Relaxed structures: P-4m2 Ga2AsP(100) [zincblende (110)] on Pm-3m KZnF3(110)

1 cell of Ga2AsP(100) on 1 of KZnF3(110), with [010] along [001]; the film is strained by +3.1% and +2.6% in the plane and −1.2% along its normal. The learned potential PET-MAD placed the film on the substrate, for up to three pairs of terminations. DFT then relaxed up to 6 Å on each side of the interface, with the rest of the substrate held and the rest of the film rigid, and the same atoms of each slab alone.

The interface (6 As, 21 F, 12 Ga, 7 K, 6 P and 7 Zn atoms), relaxed in r2SCAN+rVV10:
59
Lattice="4.0344 0 0 0 5.7055 0 0 0 56" pbc="T T F"
F 2.018 4.292 6.682
F 4.032 2.564 7.84
K 4.034 5.515 7.759
Zn 2.015 2.871 7.898
F 2.017 1.279 9.092
F 2.014 4.135 9.441
F 0 0.022 10.688
K 0 2.811 10.714
Zn 2.017 5.703 10.684
F 2.017 1.426 12.119
F 2.017 4.279 12.119
K 0 0 13.545
F 0 2.853 13.545
Zn 2.017 2.853 13.545
F 2.017 1.426 14.972
F 2.017 4.279 14.972
F 0 0 16.398
Zn 2.017 0 16.398
K 0 2.853 16.398
F 2.017 1.426 17.824
F 2.017 4.279 17.824
K 0 0 19.251
F 0 2.853 19.251
Zn 2.017 2.853 19.251
F 2.017 1.426 20.677
F 2.017 4.279 20.677
K 0.001 2.848 22.034
F 0.001 0.037 22.087
Zn 2.018 5.695 22.114
F 2.02 4.165 23.401
F 2.017 1.191 23.75
F 0.003 2.783 24.683
Zn 2.022 2.803 24.855
K 4.031 5.53 25.074
F 2.002 4.132 26.272
P 3.994 1.871 27.72
Ga 1.979 3.118 28.042
Ga 3.995 0.583 29.699
As 1.978 4.854 29.725
P 3.996 1.969 31.656
Ga 1.978 3.323 31.656
Ga 3.996 0.566 33.586
As 1.978 4.829 33.588
P 3.997 1.976 35.518
Ga 1.98 3.335 35.52
Ga 3.996 0.566 37.451
As 1.978 4.829 37.453
P 3.997 1.976 39.383
Ga 1.98 3.335 39.385
Ga 3.996 0.566 41.316
As 1.978 4.829 41.317
P 3.997 1.976 43.248
Ga 1.98 3.335 43.25
Ga 3.998 0.555 45.16
As 1.979 4.801 45.206
P 3.995 1.982 47.095
Ga 1.98 3.334 47.211
Ga 3.989 0.155 48.575
As 1.971 4.684 49.282

The strained slab of P-4m2 Ga2AsP(100) [zincblende (110)] alone (6 As, 12 Ga and 6 P atoms), relaxed in r2SCAN+rVV10:
24
Lattice="4.0344 0 0 0 5.7055 0 0 0 35.84" pbc="T T F"
P 3.996 1.81 7.121
Ga 1.979 2.925 7.651
Ga 3.998 0.55 9.13
As 1.981 4.823 9.146
P 3.998 1.93 11.099
Ga 1.981 3.287 11.099
Ga 3.998 0.532 13.028
As 1.98 4.796 13.03
P 3.999 1.943 14.96
Ga 1.983 3.301 14.962
Ga 3.998 0.532 16.892
As 1.98 4.796 16.894
P 3.999 1.943 18.825
Ga 1.983 3.301 18.827
Ga 3.998 0.532 20.757
As 1.98 4.796 20.759
P 3.999 1.943 22.689
Ga 1.983 3.301 22.692
Ga 4 0.522 24.601
As 1.982 4.768 24.648
P 3.997 1.949 26.537
Ga 1.982 3.3 26.653
Ga 3.991 0.122 28.017
As 1.973 4.651 28.724

The interface (6 As, 21 F, 12 Ga, 7 K, 6 P and 7 Zn atoms), relaxed in r2SCAN+rVV10:
59
Lattice="4.0344 0 0 0 5.7055 0 0 0 56" pbc="T T F"
F 2.018 4.292 6.889
F 4.032 2.564 8.047
K 4.034 5.515 7.965
Zn 2.015 2.871 8.105
F 2.017 1.279 9.299
F 2.014 4.135 9.648
F 0 0.022 10.894
K 0 2.811 10.921
Zn 2.017 5.703 10.89
F 2.017 1.426 12.326
F 2.017 4.279 12.326
K 0 0 13.752
F 0 2.853 13.752
Zn 2.017 2.853 13.752
F 2.017 1.426 15.178
F 2.017 4.279 15.178
F 0 0 16.605
Zn 2.017 0 16.605
K 0 2.853 16.605
F 2.017 1.426 18.031
F 2.017 4.279 18.031
K 0 0 19.457
F 0 2.853 19.457
Zn 2.017 2.853 19.457
F 2.017 1.426 20.884
F 2.017 4.279 20.884
F 4.033 0.012 22.274
K 0.009 2.855 22.279
Zn 2.013 5.703 22.311
F 2.049 4.265 23.722
F 2.002 1.376 23.795
F 0.04 2.845 24.9
K 3.944 0.017 25.007
Zn 2.057 2.858 25.209
F 1.466 4.449 26.493
As 2.861 2.033 27.612
Ga 0.881 3.386 28.037
Ga 2.821 0.602 29.61
P 0.808 4.993 29.729
As 2.839 2.11 31.572
Ga 0.821 3.556 31.631
Ga 2.839 0.626 33.537
P 0.821 4.973 33.534
As 2.837 2.12 35.469
Ga 0.82 3.562 35.467
Ga 2.839 0.626 37.402
P 0.821 4.973 37.399
As 2.837 2.12 39.334
Ga 0.82 3.562 39.332
Ga 2.839 0.626 41.267
P 0.821 4.973 41.264
As 2.837 2.12 43.199
Ga 0.82 3.562 43.197
Ga 2.84 0.614 45.125
P 0.821 4.955 45.125
As 2.836 2.136 47.077
Ga 0.82 3.571 47.096
Ga 2.831 0.252 48.589
P 0.813 4.832 49.111

The strained slab of P-4m2 Ga2AsP(100) [zincblende (110)] alone (6 As, 12 Ga and 6 P atoms), relaxed in r2SCAN+rVV10:
24
Lattice="4.0344 0 0 0 5.7055 0 0 0 35.84" pbc="T T F"
As 2.829 1.981 7.116
Ga 0.812 3.157 7.822
Ga 2.838 0.63 9.187
P 0.818 4.985 9.302
As 2.837 2.097 11.193
Ga 0.821 3.557 11.237
P 0.82 4.979 13.148
Ga 2.838 0.632 13.15
As 2.836 2.127 15.082
Ga 0.819 3.568 15.08
Ga 2.838 0.632 17.015
P 0.82 4.979 17.012
As 2.836 2.127 18.947
Ga 0.819 3.568 18.945
Ga 2.838 0.632 20.88
P 0.82 4.979 20.877
As 2.836 2.127 22.812
Ga 0.819 3.568 22.81
Ga 2.838 0.62 24.738
P 0.82 4.961 24.739
As 2.835 2.142 26.69
Ga 0.819 3.577 26.71
Ga 2.83 0.258 28.202
P 0.812 4.838 28.724
